Relaxed structures: Fm-3m CaS(100) on P4mm PbTiO3(100)

1 cell of CaS(100) on 1 of PbTiO3(100), with [01-1] along [010]; the film is strained by +2.8% and −3.1% in the plane and +0.2% along its normal. The learned potential PET-MAD placed the film on the substrate, for up to three pairs of terminations. DFT then relaxed up to 6 Å on each side of the interface, with the rest of the substrate held and the rest of the film rigid, and the same atoms of each slab alone.

The interface (7 Ca, 15 O, 5 Pb, 7 S and 5 Ti atoms), relaxed in r2SCAN+rVV10:
39
Lattice="3.8953 0 0 0 4.1329 0 0 0 50.4" pbc="T T F"
O 1.945 2.581 6.809
Pb 0.01 3.959 6.821
O 1.941 0.439 8.67
Ti 1.952 2.214 8.657
O 3.893 2.579 8.689
O 1.944 2.558 10.661
Pb 0.008 4.118 10.685
O 1.948 0.443 12.595
Ti 1.948 2.231 12.595
O 0 2.542 12.595
Pb 0 0.016 14.542
O 1.948 2.542 14.542
O 1.948 0.443 16.49
Ti 1.948 2.231 16.49
O 0 2.542 16.49
Pb 0 0.016 18.438
O 1.948 2.542 18.438
O 1.948 0.452 20.379
Ti 1.948 2.225 20.375
O 0 2.549 20.383
O 1.947 2.554 22.325
Pb 0.001 4.122 22.339
O 1.948 0.443 24.341
Ti 1.949 2.225 24.261
O 3.895 2.534 24.282
Ca 3.894 0.259 26.243
S 1.946 2.389 26.683
S 3.893 0.295 29.331
Ca 1.945 2.361 29.422
Ca 3.892 0.294 32.209
S 1.945 2.36 32.209
S 3.892 0.294 35.058
Ca 1.945 2.36 35.058
Ca 3.892 0.294 37.906
S 1.945 2.36 37.906
S 3.893 0.293 40.727
Ca 1.947 2.359 40.763
Ca 0.001 0.291 43.519
S 1.948 2.358 43.602

The strained slab of Fm-3m CaS(100) alone (7 Ca and 7 S atoms), relaxed in r2SCAN+rVV10:
14
Lattice="3.8953 0 0 0 4.1329 0 0 0 30.24" pbc="T T F"
S 1.941 2.359 6.573
Ca 3.889 0.292 6.668
S 3.888 0.293 9.444
Ca 1.94 2.359 9.422
Ca 3.887 0.294 12.272
S 1.94 2.361 12.272
S 3.887 0.294 15.12
Ca 1.94 2.361 15.12
Ca 3.887 0.294 17.969
S 1.94 2.361 17.969
S 3.888 0.293 20.79
Ca 1.942 2.36 20.825
Ca 3.891 0.291 23.581
S 1.943 2.359 23.664

The interface (7 Ca, 15 O, 5 Pb, 7 S and 5 Ti atoms), relaxed in r2SCAN+rVV10:
39
Lattice="3.8953 0 0 0 4.1329 0 0 0 50.4" pbc="T T F"
O 0.003 2.51 6.589
O 1.948 0.468 6.699
Ti 1.946 2.236 6.778
Pb 0 0.076 8.442
O 1.948 2.512 8.587
O 1.946 0.462 10.553
Ti 1.941 2.227 10.573
O 0.001 2.549 10.55
Pb 0 0.016 12.486
O 1.948 2.542 12.486
O 1.948 0.443 14.434
Ti 1.948 2.231 14.434
O 0 2.542 14.434
Pb 0 0.016 16.382
O 1.948 2.542 16.382
O 1.948 0.443 18.329
Ti 1.948 2.231 18.329
O 0 2.542 18.329
Pb 3.894 0.002 20.237
O 1.949 2.554 20.265
O 1.949 0.445 22.213
O 0.001 2.51 22.193
Ti 1.945 2.237 22.254
Pb 3.892 0.065 23.987
O 1.95 2.567 24.19
Ca 1.946 2.332 26.626
S 3.894 0.255 26.823
Ca 3.893 0.249 29.615
S 1.946 2.316 29.56
S 3.893 0.25 32.421
Ca 1.946 2.317 32.421
Ca 3.893 0.25 35.269
S 1.946 2.317 35.269
S 3.893 0.25 38.118
Ca 1.946 2.317 38.118
S 1.946 2.316 40.939
Ca 0 0.249 40.974
Ca 1.95 2.314 43.73
S 0.002 0.248 43.813
